Relaxed structures: Pnma LaInO3(001) on Pm-3m BaSnO3(110)

1 cell of LaInO3(001) on 2 of BaSnO3(110), with [100] along [1-10]; the film is strained by +0.2% and −1.8% in the plane and +0.8% along its normal. The learned potential PET-MAD placed the film on the substrate, for up to three pairs of terminations. DFT then relaxed up to 6 Å on each side of the interface, with the rest of the substrate held and the rest of the film rigid, and the same atoms of each slab alone.

The interface (14 Ba, 14 In, 14 La, 84 O and 14 Sn atoms), relaxed in r2SCAN+rVV10:
140
Lattice="0 5.8312 0 -8.2465 0 0 0 0 53.76" pbc="T T F"
O -6.184 4.471 7.005
O -2.061 4.471 7.005
Ba -8.245 5.684 8.013
Ba -4.122 5.684 8.013
O -8.245 2.621 8.157
O -4.122 2.621 8.157
Sn -6.183 2.974 8.254
Sn -2.06 2.974 8.254
O -6.185 1.304 9.453
O -2.061 1.304 9.453
O -6.188 4.23 9.825
O -2.065 4.23 9.825
O -4.124 0.017 11.084
O -0.001 0.017 11.084
Ba -4.126 2.889 11.135
Ba -0.003 2.889 11.135
Sn -6.185 5.826 11.088
Sn -2.062 5.826 11.088
O -6.185 1.458 12.557
O -2.062 1.458 12.557
O -6.185 4.373 12.557
O -2.062 4.373 12.557
Ba -4.123 0 14.015
Ba 0 0 14.015
Sn -6.185 2.916 14.015
O -4.123 2.916 14.015
Sn -2.062 2.916 14.015
O 0 2.916 14.015
O -6.185 1.458 15.473
O -2.062 1.458 15.473
O -6.185 4.373 15.473
O -2.062 4.373 15.473
Sn -6.185 0 16.93
O -4.123 0 16.93
Sn -2.062 0 16.93
O 0 0 16.93
Ba -4.123 2.916 16.93
Ba 0 2.916 16.93
O -6.185 1.458 18.388
O -2.062 1.458 18.388
O -6.185 4.373 18.388
O -2.062 4.373 18.388
Ba -4.123 0 19.846
Ba 0 0 19.846
Sn -6.185 2.916 19.846
O -4.123 2.916 19.846
Sn -2.062 2.916 19.846
O 0 2.916 19.846
O -6.185 1.458 21.304
O -2.062 1.458 21.304
O -6.185 4.373 21.304
O -2.062 4.373 21.304
O -4.123 0.017 22.671
Ba -4.124 2.906 22.735
Ba -0.001 2.925 22.74
O 0 0.011 22.818
Sn -6.167 5.829 22.765
Sn -2.08 5.829 22.765
O -6.067 4.329 24.17
O -2.179 4.329 24.17
O -6.072 1.417 24.28
O -2.175 1.417 24.28
O 0 2.896 25.434
Ba -0.001 0.058 25.652
Sn -6.212 2.928 25.688
Sn -2.035 2.928 25.687
Ba -4.124 5.781 25.654
O -4.123 2.888 26.007
O -6.463 4.443 27.009
O -1.785 4.441 27.01
O -6.493 1.711 27.343
O -1.753 1.71 27.343
O -4.123 0.29 28.206
La -8.245 3.119 28.473
La -4.12 2.663 28.615
In -6.168 5.798 28.627
In -2.078 5.798 28.627
O 0 5.559 29.12
O -5.679 4.033 29.766
O -2.568 4.036 29.771
O -5.788 1.118 30.388
O -2.463 1.124 30.382
O 0.001 2.678 30.788
La -4.122 5.536 31.382
La 0 0.286 31.541
In -6.187 2.906 31.496
In -2.058 2.905 31.5
O -4.123 3.149 32.136
O -6.696 4.662 32.624
O -1.548 4.659 32.627
O -6.68 1.749 33.23
O -1.562 1.736 33.224
O -4.126 0.233 33.71
La -8.239 3.204 34.285
La -4.13 2.602 34.45
In -6.184 5.82 34.365
In -2.061 5.818 34.365
O -8.242 5.572 35.02
O -5.694 4.057 35.501
O -2.562 4.071 35.511
O -5.69 1.143 36.112
O -2.559 1.153 36.108
O -8.243 2.66 36.595
La -4.128 5.516 37.167
La -8.239 0.289 37.33
In -6.185 2.902 37.251
In -2.062 2.901 37.252
O -4.128 3.147 37.906
O -6.676 4.666 38.384
O -1.564 4.653 38.391
O -6.68 1.749 38.999
O -1.562 1.736 38.993
O -4.126 0.233 39.48
La -8.239 3.204 40.054
In -6.184 5.82 40.134
In -2.061 5.818 40.135
La -4.13 2.602 40.219
O -8.242 5.572 40.789
O -5.694 4.057 41.271
O -2.562 4.071 41.28
O -5.653 1.167 41.858
O -2.593 1.169 41.858
O -0.002 2.64 42.373
La -4.121 5.512 42.922
In -6.197 2.881 43.028
In -2.052 2.883 43.025
La -0.002 0.291 43.134
O -4.125 3.169 43.673
O -6.543 4.736 43.984
O -1.707 4.736 43.991
O -6.657 1.719 44.8
O -1.601 1.724 44.806
O -4.126 0.326 45.59
In -6.208 5.711 45.848
In -2.039 5.713 45.853
La -4.118 2.814 45.955
La 0 3.179 46.031
O -0.001 5.63 46.345
O -6.012 3.829 46.766
O -2.232 3.835 46.773

The strained slab of Pnma LaInO3(001) alone (14 In, 14 La and 42 O atoms), relaxed in r2SCAN+rVV10:
70
Lattice="0 5.8312 0 -8.2465 0 0 0 0 33.6" pbc="T T F"
O -6.358 1.98 7.284
O -1.889 1.981 7.286
O -4.124 0.18 7.668
La -4.123 2.648 8.034
La 0 2.995 8.086
In -6.158 0.099 8.203
In -2.091 0.098 8.203
O -0.001 5.468 8.447
O -5.717 4.086 9.243
O -2.533 4.087 9.247
O -5.83 1.06 10.06
O -2.419 1.06 10.059
O -0.001 2.64 10.379
La -4.125 5.519 10.942
In -6.181 2.915 11.02
In -2.068 2.913 11.024
La -0.003 0.274 11.121
O -4.125 3.153 11.655
O -6.702 4.642 12.18
O -1.544 4.637 12.184
O -6.681 1.747 12.779
O -1.562 1.735 12.774
O -4.127 0.232 13.26
La -8.24 3.203 13.834
In -6.186 5.818 13.915
In -2.062 5.816 13.915
La -4.131 2.6 14
O -8.243 5.571 14.57
O -5.695 4.055 15.051
O -2.563 4.069 15.06
O -5.691 1.141 15.662
O -2.56 1.151 15.658
O -8.244 2.658 16.145
La -4.129 5.514 16.717
In -6.186 2.901 16.801
In -2.063 2.899 16.802
La -8.24 0.287 16.88
O -4.129 3.145 17.456
O -6.677 4.665 17.934
O -1.565 4.652 17.941
O -6.681 1.747 18.549
O -1.562 1.735 18.543
O -4.127 0.232 19.03
La -8.24 3.203 19.604
In -6.186 5.818 19.684
In -2.062 5.816 19.685
La -4.131 2.6 19.769
O -8.243 5.571 20.339
O -5.695 4.055 20.82
O -2.563 4.069 20.83
O -5.654 1.166 21.407
O -2.594 1.168 21.408
O -0.003 2.639 21.923
La -4.122 5.51 22.471
In -6.198 2.879 22.577
In -2.053 2.881 22.575
La -0.003 0.289 22.684
O -4.126 3.167 23.223
O -6.544 4.734 23.534
O -1.708 4.734 23.541
O -6.658 1.718 24.35
O -1.602 1.722 24.356
O -4.127 0.324 25.14
In -6.209 5.709 25.398
In -2.04 5.711 25.403
La -4.119 2.812 25.505
La -0.001 3.178 25.581
O -0.002 5.628 25.895
O -6.013 3.828 26.316
O -2.233 3.833 26.323
